Relaxed crystal structures

Cu2VO5 (Pnnm), relaxed in HSE06:
{"group": "Pnnm", "cell": {"a": 8.228, "b": 9.368, "c": 5.553}, "sites": [["Cu", "4e", 0, 0, 0.2467], ["Cu", "4g", 0.3566, 0.0961, 0], ["V", "4g", 0.2786, 0.7461, 0], ["O", "4g", 0.1187, 0.0697, 0], ["O", "4g", 0.3803, 0.574, 0], ["O", "4g", 0.4081, 0.8936, 0], ["O", "8h", 0.1628, 0.7522, 0.2393]]}

CuFeO2 (Pna21), relaxed in HSE06:
{"group": "Pna2_1", "cell": {"a": 5.512, "b": 6.465, "c": 5.378}, "sites": [["Fe", "4a", 0.0851, 0.123, 0], ["Cu", "4a", 0.4374, 0.1444, 0.524], ["O", "4a", 0.4104, 0.1396, 0.9], ["O", "4a", 0.0654, 0.1031, 0.3466]]}

VO (Cmcm), relaxed in HSE06:
{"group": "Cmcm", "cell": {"a": 3.097, "b": 4.953, "c": 10.287}, "sites": [["V", "8f", 0, 0.3487, 0.1243], ["O", "4a", 0, 0, 0], ["O", "4c", 0, 0.6946, 0.25]]}

VO (R-3m), relaxed in HSE06:
{"group": "R-3m", "cell": {"a": 2.977, "c": 23.273}, "sites": [["V", "3b", 0, 0, 0.5], ["V", "6c", 0, 0, 0.3886], ["O", "3a", 0, 0, 0], ["O", "6c", 0, 0, 0.2225]]}

NbV3O4 (P4mm), relaxed in HSE06:
{"group": "P4mm", "cell": {"a": 4.341, "c": 4.372}, "sites": [["Nb", "1a", 0, 0, 0], ["V", "1b", 0.5, 0.5, 0.0886], ["V", "2c", 0.5, 0, 0.5674], ["O", "1a", 0, 0, 0.4977], ["O", "1b", 0.5, 0.5, 0.5802], ["O", "2c", 0.5, 0, 0.0745]]}

VSiO3 (R-3), relaxed in HSE06:
{"group": "R-3", "cell": {"a": 4.699, "c": 14.214}, "sites": [["V", "6c", 0, 0, 0.3479], ["Si", "6c", 0, 0, 0.158], ["O", "18f", 0.3231, 0.0336, 0.2364]]}

V6SiO8 (P63mc), relaxed in HSE06:
{"group": "P6_3mc", "cell": {"a": 5.936, "c": 9.797}, "sites": [["V", "6c", 0.1679, 0.8321, 0.123], ["V", "6c", 0.171, 0.829, 0.3806], ["Si", "2b", "1/3", "2/3", 0.6487], ["O", "2a", 0, 0, -0.0023], ["O", "6c", 0.5271, 0.4729, 0.0278], ["O", "2b", "1/3", "2/3", 0.252], ["O", "6c", 0.8183, 0.1817, 0.2401]]}
